Relaxed point defects in TiGeO3 (R-3)

Each is one defect in a periodic cell, named by the atoms that it adds and removes. Nearby atoms may have rearranged, and its site needn't be the most stable one. Unless it was free, the lattice is the bulk crystal's, which may come from another functional.

One O vacancy (Ge14O41Ti14), relaxed in r2SCAN+rVV10+U:
69
Lattice="-2.4874 -7.1806 6.4505 -7.4623 -1.4361 -6.4505 0 0 -19.3515" pbc="T T T"
O -5.827 -1.423 -21.513
Ge -4.999 -2.935 -20.536
Ge -7.441 -1.451 -18.154
Ge -2.505 -1.432 -18.146
O -9.116 -7.208 -17.175
O -6.671 -5.759 -17.192
O -4.116 -4.292 -17.184
O -6.617 -2.915 -17.172
O -1.66 -2.903 -17.175
O -4.185 -1.437 -17.168
Ti -7.423 -7.213 -16.093
Ti -7.445 -4.348 -16.129
Ti -2.493 -4.339 -16.101
Ti -4.967 -2.895 -16.139
O -5.833 -7.202 -15.053
O -8.267 -5.76 -15.066
O -3.271 -5.762 -15.058
O -5.805 -4.311 -15.08
O -3.327 -2.911 -15.058
O -5.768 -1.479 -15.03
O -0.803 -1.443 -15.044
Ge -4.978 -5.767 -14.089
Ge -2.513 -1.442 -14.074
Ge -7.354 -4.306 -11.777
Ge -2.498 -4.307 -11.693
O -9.139 -7.218 -10.669
O -4.142 -7.166 -10.709
O -6.629 -5.785 -10.723
O -4.175 -4.311 -10.706
O -6.588 -2.845 -10.743
O -1.643 -2.845 -10.718
O -4.118 -1.466 -10.716
Ti -2.477 -7.137 -9.671
Ti -4.991 -5.745 -9.68
Ti -7.483 -7.189 -9.631
Ti -4.982 -2.862 -9.622
Ti -2.473 -1.457 -9.639
O -5.835 -7.159 -8.593
O -8.36 -5.778 -8.63
O -3.344 -5.774 -8.596
O -5.786 -4.315 -8.603
O -3.322 -2.843 -8.583
O -5.819 -1.456 -8.614
O -0.822 -1.482 -8.585
Ge -7.482 -4.325 -7.632
Ge -2.473 -4.331 -7.625
Ge -7.523 -7.282 -5.291
Ge -5.016 -2.851 -5.274
O -6.66 -5.725 -4.376
O -1.615 -2.869 -4.428
O -9.156 -7.197 -4.288
O -4.132 -4.373 -4.333
O -6.685 -2.868 -4.28
O -4.147 -1.439 -4.29
O -4.116 -7.167 -4.217
Ti -5.119 -5.751 -3.401
Ti -2.446 -4.177 -3.379
Ti -0.041 -0.03 -3.262
Ti -7.524 -4.254 -3.203
Ti -2.492 -1.526 -3.215
O -5.75 -7.155 -2.19
O -8.285 -5.729 -2.182
O -5.807 -4.382 -2.219
O -0.832 -1.45 -2.174
O -3.353 -2.976 -2.143
Ge -2.54 -7.097 -1.376
Ge -7.449 -7.179 -1.199
Ge -4.969 -5.763 1.192
O -4.127 -7.185 2.165

N in place of one O atom (Ge12NO35Ti12, charge +1), loosely relaxed in r2SCAN+rVV10:
60
Lattice="4.9644 -8.5987 0 -2.4822 -7.1656 6.4629 -7.4467 -1.4331 -6.4629" pbc="T T T"
O -4.165 -7.148 -4.351
O -4.119 -10.011 -4.34
O -1.634 -8.603 -4.319
O -6.617 -5.705 -4.348
O -4.11 -4.33 -4.335
O -6.645 -2.846 -4.346
Ti -4.923 -8.586 -3.354
Ti -0.008 -8.656 -3.321
Ti -7.438 -4.279 -3.332
Ti -2.565 -4.328 -3.254
Ti -2.486 -10.031 -3.219
Ti -5.008 -5.744 -3.228
O -3.256 -11.46 -2.196
O -5.762 -9.992 -2.174
O -0.863 -9.996 -2.181
O -3.341 -8.626 -2.205
O -5.74 -7.172 -2.206
O -8.268 -5.669 -2.189
O -3.354 -5.724 -2.176
O -5.827 -4.335 -2.211
O 1.578 -8.594 -2.094
O -0.84 -7.186 -2.106
O -3.369 -2.895 -2.149
O -0.914 -4.391 -1.98
Ge -0.06 -11.491 -1.178
Ge -4.902 -11.431 -1.169
Ge -2.554 -7.189 -1.163
Ge -7.393 -7.117 -1.177
Ge 2.474 -7.142 -1.102
Ge -7.434 -9.998 1.141
Ge -0.057 -5.735 1.147
Ge -4.924 -14.27 1.164
Ge -2.51 -9.969 1.187
Ge 2.421 -10.037 1.155
Ge -4.941 -5.776 1.246
O 3.306 -11.494 2.134
O 0.829 -7.209 2.137
O -1.697 -14.278 2.213
O 0.817 -12.852 2.207
O -4.09 -12.85 2.21
O 0.755 -10.034 2.201
O -6.582 -8.556 2.168
O -1.71 -5.738 2.169
O -4.087 -10.027 2.334
O -1.68 -8.65 2.346
O -4.135 -7.182 2.293
O -1.784 -11.233 2.532
Ti 2.553 -12.92 3.223
Ti 0.118 -11.486 3.303
Ti 0.073 -8.534 3.306
Ti -2.51 -13.007 3.398
Ti -2.53 -7.143 3.402
Ti -4.977 -8.556 3.464
Ge -2.44 -10.086 4.068
O 1.678 -11.465 4.332
O -0.783 -7.127 4.316
O 1.698 -14.273 4.372
O -0.835 -12.873 4.356
O -0.69 -10.012 4.495
N -3.334 -8.553 4.49

N in place of one O atom (Ge12NO35Ti12, atomic moments summing to 0.7 μB), loosely relaxed in r2SCAN+rVV10:
60
Lattice="4.9644 -8.5987 0 -2.4822 -7.1656 6.4629 -7.4467 -1.4331 -6.4629" pbc="T T T"
O -4.124 -10.017 -4.314
O -1.66 -8.628 -4.315
O -4.18 -7.158 -4.319
O -6.608 -5.709 -4.301
O -4.139 -4.337 -4.317
O -6.666 -2.862 -4.311
Ti -4.955 -8.606 -3.322
Ti -0.002 -8.629 -3.334
Ti -7.45 -4.301 -3.3
Ti -2.511 -4.298 -3.334
Ti -2.485 -10.032 -3.166
Ti -4.976 -5.744 -3.16
O -3.28 -11.469 -2.168
O -5.801 -10.006 -2.192
O -0.852 -10.003 -2.17
O -3.342 -8.621 -2.182
O 1.589 -8.61 -2.164
O -5.758 -7.18 -2.17
O -0.811 -7.174 -2.188
O -8.282 -5.697 -2.157
O -3.325 -5.712 -2.181
O -5.817 -4.327 -2.172
O -3.313 -2.905 -2.158
O -0.852 -4.349 -2.138
Ge -4.979 -11.472 -1.198
Ge -0.012 -11.477 -1.174
Ge -7.43 -7.167 -1.175
Ge -2.473 -7.17 -1.196
Ge 2.465 -7.174 -1.174
Ge -4.976 -14.326 1.165
Ge -7.465 -10.025 1.173
Ge -2.493 -10.02 1.189
Ge 2.472 -10.043 1.173
Ge -4.943 -5.774 1.184
Ge -0.037 -5.708 1.18
O -1.686 -14.331 2.14
O 0.776 -10.028 2.148
O 0.829 -7.188 2.139
O -4.12 -12.871 2.156
O 0.848 -12.889 2.152
O -1.656 -11.486 2.183
O 3.323 -11.495 2.15
O -4.175 -10.034 2.179
O -6.628 -8.596 2.155
O -1.634 -8.583 2.188
O -4.134 -7.206 2.217
O -1.683 -5.72 2.167
Ti 0.024 -11.495 3.152
Ti -2.476 -12.935 3.271
Ti 2.506 -12.929 3.276
Ti 0.006 -8.573 3.251
Ti -2.511 -7.206 3.267
Ti -4.947 -8.606 3.375
O 1.678 -14.304 4.317
O -0.842 -12.877 4.285
O 1.636 -11.481 4.267
O -0.773 -10.052 4.333
O -0.814 -7.176 4.293
N -3.333 -8.552 4.402
Ge -2.477 -10.044 5.056

N in place of one O atom (Ge28NO83Ti28, charge -1), loosely relaxed in r2SCAN+rVV10:
140
Lattice="9.9289 8.5987 0 -2.4822 12.898 0 2.4822 7.1656 12.9259" pbc="T T T"
Ge -0.003 2.861 1.181
Ge 2.479 7.162 1.176
Ge 7.446 7.166 1.176
Ge -0.003 11.465 1.177
Ge 4.965 11.466 1.173
Ge 2.474 15.76 1.176
Ge 7.444 15.759 1.173
O 0.846 4.318 2.173
O 3.309 5.701 2.171
O 0.795 7.174 2.168
O 5.759 7.174 2.169
O 3.33 8.617 2.167
O 8.296 8.617 2.174
O 0.831 10.002 2.168
O 5.797 9.999 2.172
O 3.278 11.477 2.167
O 8.242 11.474 2.173
O 0.846 12.918 2.173
O 5.812 12.914 2.175
O -1.654 14.299 2.177
O 3.312 14.301 2.172
O 8.275 14.299 2.171
O 0.79 15.774 2.175
O 5.76 15.774 2.167
O 3.327 17.216 2.169
O 8.295 17.216 2.169
O 5.796 18.601 2.167
O 8.243 20.075 2.173
Ti -0.005 5.733 3.135
Ti 4.958 5.731 3.133
Ti 2.483 10.033 3.131
Ti 7.444 10.03 3.138
Ti -0.004 14.33 3.139
Ti 4.962 14.332 3.133
Ti 7.445 18.628 3.133
Ti 2.474 4.298 3.342
Ti 0 8.598 3.334
Ti 4.963 8.597 3.336
Ti 2.48 12.899 3.337
Ti 7.442 12.896 3.34
Ti 4.96 17.198 3.332
Ti 7.444 21.494 3.344
O 1.627 5.715 4.302
O 4.163 7.154 4.3
O 1.648 8.629 4.299
O 6.61 8.626 4.303
O 4.111 10.011 4.299
O 9.075 10.01 4.307
O 1.683 11.453 4.301
O 6.645 11.453 4.306
O -0.835 12.926 4.307
O 4.128 12.929 4.302
O 9.091 12.929 4.303
O 1.629 14.311 4.304
O 6.592 14.311 4.303
O -0.803 15.753 4.307
O 4.165 15.755 4.3
O 9.128 15.755 4.301
O 1.645 17.228 4.302
O 6.61 17.227 4.299
O 4.11 18.609 4.299
O 9.076 18.609 4.3
O 6.645 20.05 4.304
Ge 2.48 7.168 5.295
Ge -0.001 11.462 5.294
Ge 4.96 11.466 5.294
Ge 9.923 11.467 5.3
Ge 2.48 15.767 5.294
Ge 7.443 15.766 5.293
Ge 4.959 20.061 5.296
Ge 4.964 8.608 7.644
Ge 2.478 12.889 7.65
Ge 7.465 12.862 7.656
Ge -0.043 17.194 7.654
Ge 4.975 17.191 7.652
Ge 9.925 17.209 7.654
Ge 7.442 21.52 7.67
O 3.277 8.613 8.629
O 5.784 10.049 8.616
O 0.841 10.059 8.637
O 3.305 11.445 8.635
O 0.797 12.906 8.63
O 5.766 12.905 8.622
O 10.733 12.925 8.642
O 8.29 14.345 8.623
O 3.336 14.354 8.612
O 0.842 15.735 8.618
O 5.804 15.736 8.632
O 10.762 15.751 8.624
O 3.281 17.203 8.616
O 8.234 17.212 8.621
O 0.841 18.653 8.625
O 5.807 18.651 8.632
O 3.31 20.027 8.617
O 8.272 20.047 8.647
O 5.756 21.501 8.639
O 8.309 22.957 8.644
O 8.275 11.443 8.676
Ti 2.477 7.17 9.602
Ti 4.989 11.437 9.586
Ti 2.481 15.758 9.591
Ti 7.464 15.761 9.607
Ti 4.957 20.081 9.607
Ti 9.918 20.074 9.626
Ti 9.945 14.292 9.75
Ti 7.408 24.307 9.733
Ti 2.48 10.042 9.79
Ti 4.965 14.318 9.785
Ti 2.483 18.632 9.769
Ti 7.43 18.635 9.797
Ti 9.919 22.939 9.777
Ti 5.016 22.937 9.869
O 9.086 15.753 10.741
O 1.686 8.596 10.764
O 4.119 10.061 10.766
O 1.63 11.446 10.771
O 6.556 11.468 10.787
O 4.152 12.896 10.751
O 9.121 12.93 10.792
O 1.66 14.363 10.751
O 6.611 14.358 10.76
O 11.579 14.379 10.769
O 4.117 15.742 10.753
O 1.687 17.19 10.75
O 6.646 17.18 10.766
O 4.121 18.647 10.755
O 9.087 18.657 10.766
O 1.629 20.039 10.755
O 6.579 20.02 10.775
O 4.129 21.464 10.773
O 9.158 21.492 10.776
N 6.612 22.973 10.838
O 9.122 24.37 10.774
Ge 2.485 12.911 11.737
Ge 4.956 17.196 11.735
Ge 9.922 17.183 11.732
Ge 2.471 21.491 11.747
Ge 9.947 25.818 11.748
Ge 7.43 12.903 11.762
Ge 7.443 21.505 11.767
